Relaxed crystal structures

KLi6TaO6 (R-3m), relaxed in r2SCAN:
{"group": "R-3m", "cell": {"a": 8.191, "c": 7.188}, "sites": [["K", "3a", 0, 0, 0], ["Li", "18g", 0.3441, 0, 0.5], ["Ta", "3b", 0, 0, 0.5], ["O", "18h", 0.1187, 0.8813, 0.6531]]}

KTaOCl4 (C2/m), relaxed in r2SCAN:
{"group": "C2/m", "cell": {"a": 12.866, "b": 3.864, "c": 7.282, "beta": 107.13}, "sites": [["K", "2d", 0, 0.5, 0.5], ["Ta", "2a", 0, 0, 0], ["O", "2b", 0, 0.5, 0], ["Cl", "4i", 0.1384, 0, 0.3034], ["Cl", "4i", 0.1351, 0, 0.8348]]}

KTaOF4 (Immm), relaxed in r2SCAN:
{"group": "Immm", "cell": {"a": 3.868, "b": 7.477, "c": 9.035}, "sites": [["K", "2a", 0, 0, 0], ["Ta", "2c", 0.5, 0.5, 0], ["O", "2d", 0.5, 0, 0.5], ["F", "4h", 0, 0.2599, 0.5], ["F", "4i", 0, 0, 0.2872]]}

CsTaOF4 (C2/m), relaxed in r2SCAN:
{"group": "C2/m", "cell": {"a": 9.904, "b": 3.885, "c": 7.084, "beta": 115.06}, "sites": [["Cs", "2d", 0, 0.5, 0.5], ["Ta", "2a", 0, 0, 0], ["O", "2b", 0, 0.5, 0], ["F", "4i", 0.1594, 0, 0.2793], ["F", "4i", 0.1344, 0, 0.8674]]}

KTaO2Cl2 (P4/mmm), relaxed in r2SCAN:
{"group": "P4/mmm", "cell": {"a": 3.873, "c": 8.296}, "sites": [["K", "1d", 0.5, 0.5, 0.5], ["Ta", "1a", 0, 0, 0], ["O", "2f", 0, 0.5, 0], ["Cl", "2g", 0, 0, 0.2993]]}

KTaOCl3 (P2/m), relaxed in r2SCAN:
{"group": "P2/m", "cell": {"a": 8.475, "b": 3.858, "c": 10.113, "beta": 112.24}, "sites": [["K", "1a", 0, 0, 0], ["K", "1c", 0, 0, 0.5], ["Ta", "2n", 0.3562, 0.5, 0.3582], ["O", "2m", 0.3483, 0, 0.3664], ["Cl", "2n", 0.0359, 0.5, 0.271], ["Cl", "2n", 0.3186, 0.5, 0.1089], ["Cl", "2n", 0.338, 0.5, 0.601]]}

KTaW2O9 (C2), relaxed in r2SCAN:
{"group": "C2", "cell": {"a": 12.754, "b": 7.51, "c": 3.893, "beta": 90.14}, "sites": [["K", "2b", 0, 0.03, 0.5], ["Ta", "2a", 0, 0.442, 0], ["W", "4c", 0.2526, 0.2109, 0.0558], ["O", "4c", 0.2108, -0.0598, -0.0066], ["O", "4c", 0.1086, 0.2416, -0.0014], ["O", "4c", 0.11, 0.6194, 0.0018], ["O", "2b", 0, 0.4204, 0.5], ["O", "4c", 0.2508, 0.1927, 0.5093]]}

KTaW2O9 (Cm), relaxed in r2SCAN:
{"group": "Cm", "cell": {"a": 7.554, "b": 12.68, "c": 3.903, "beta": 89.67}, "sites": [["K", "2a", 0.03, 0, 0.51], ["Ta", "2a", 0.4393, 0, -0.0291], ["W", "4b", 0.2107, 0.2534, 0.0678], ["O", "4b", 0.938, 0.2089, 1.0267], ["O", "4b", 0.2416, 0.1087, 1.0023], ["O", "4b", 0.6167, 0.1103, 0.9994], ["O", "2a", 0.42, 0, 0.4932], ["O", "4b", 0.1905, 0.2505, 0.5201]]}

KTaMo2O9 (Cm), relaxed in r2SCAN:
{"group": "Cm", "cell": {"a": 7.801, "b": 12.37, "c": 3.939, "beta": 89.8}, "sites": [["K", "2a", 0.03, 0, 0.51], ["Ta", "2a", 0.423, 0, 0.9671], ["Mo", "4b", 0.2094, 0.2577, 0.0897], ["O", "4b", 0.9205, 0.1987, 0.0502], ["O", "4b", 0.2317, 0.1106, 0.0061], ["O", "4b", 0.5948, 0.1127, 1.0046], ["O", "2a", 0.4062, 0, 0.4969], ["O", "4b", 0.1811, 0.2518, 0.5277]]}

KTaW2O9 (P3m1), relaxed in r2SCAN:
{"group": "P3m1", "cell": {"a": 5.487, "c": 6.75}, "sites": [["K", "1b", "1/3", "2/3", 0.675], ["Ta", "1a", 0, 0, 0.5215], ["W", "1b", "1/3", "2/3", 0.189], ["W", "1c", "2/3", "1/3", 0.8578], ["O", "3d", 0.4999, 0.5001, -0.0071], ["O", "3d", 0.1699, 0.8301, 0.3242], ["O", "3d", 0.8297, 0.1703, 0.6655]]}

KTaW2O9 (Cm), relaxed in r2SCAN:
{"group": "Cm", "cell": {"a": 5.487, "b": 16.294, "c": 3.937, "beta": 89.89}, "sites": [["K", "2a", 0.505, 0, 0.51], ["Ta", "2a", 0.0173, 0, -0.0012], ["W", "4b", 0.5125, 0.1699, 0.0479], ["O", "4b", 0.2565, 0.0851, -0.0029], ["O", "4b", 0.7345, 0.0862, -0.0001], ["O", "4b", 0.2349, 0.2473, -0.0069], ["O", "2a", -0.0081, 0, 0.4971], ["O", "4b", 0.4962, 0.1701, 0.4968]]}
